Relaxed crystal structures

LaMoN3 (Ama2), relaxed in r2SCAN:
{"group": "Ama2", "cell": {"a": 7.476, "b": 10.567, "c": 3.502}, "sites": [["La", "4b", 0.25, 0.2362, 0], ["Mo", "4a", 0, 0, 0.3302], ["N", "4b", 0.25, 0.0547, 0.4582], ["N", "8c", 0.051, 0.3697, 0.5162]]}

LaMoN3 (Pnma), no spin, relaxed in r2SCAN:
{"group": "Pnma", "cell": {"a": 7.22, "b": 3.173, "c": 11.451}, "sites": [["La", "4c", 0.0724, 0.25, 0.1595], ["Mo", "4c", 0.8396, 0.25, 0.5753], ["N", "4c", 0.0056, 0.25, 0.3946], ["N", "4c", 0.2119, 0.25, 0.7911], ["N", "4c", 0.8225, 0.25, 0.9928]]}

LaMoN3 (Pna21), relaxed in r2SCAN:
{"group": "Pna2_1", "cell": {"a": 6.973, "b": 11.374, "c": 3.486}, "sites": [["La", "4a", 0.061, 0.1753, 0.26], ["Mo", "4a", 0.8413, 0.5576, 0.4057], ["N", "4a", -0.0308, 0.3981, 0.2476], ["N", "4a", 0.229, 0.7987, 0.2861], ["N", "4a", 0.831, 0.991, 0.223]]}

LaMoN3 (I23), no spin, relaxed in r2SCAN:
{"group": "I23", "cell": {"a": 8.048}, "sites": [["La", "2a", 0, 0, 0], ["La", "6b", 0, 0.5, 0.5], ["Mo", "8c", 0.2696, 0.2696, 0.2696], ["N", "24f", -0.003, 0.225, 0.2722]]}

LaMoN3 (P31c), relaxed in r2SCAN:
{"group": "P31c", "cell": {"a": 5.749, "c": 9.808}, "sites": [["La", "2a", 0, 0, 0.025], ["La", "2b", "1/3", "2/3", 0.2574], ["Mo", "2b", "1/3", "2/3", 0.6186], ["Mo", "2b", "1/3", "2/3", 0.8947], ["N", "6c", 0.5589, -0.0018, -0.0327], ["N", "6c", 0.1038, 0.3527, 0.7108]]}

LaMoN3 (Pna21), relaxed in r2SCANh:
{"group": "Pna2_1", "cell": {"a": 5.672, "b": 5.615, "c": 8.191}, "sites": [["La", "4a", 0.0301, 0.9948, 0.27], ["Mo", "4a", 0.0331, 0.4919, 0.0353], ["N", "4a", 0.4949, 0.0595, 0.252], ["N", "4a", 0.2691, 0.718, 0.0355], ["N", "4a", 0.7022, 0.2795, 0.9754]]}
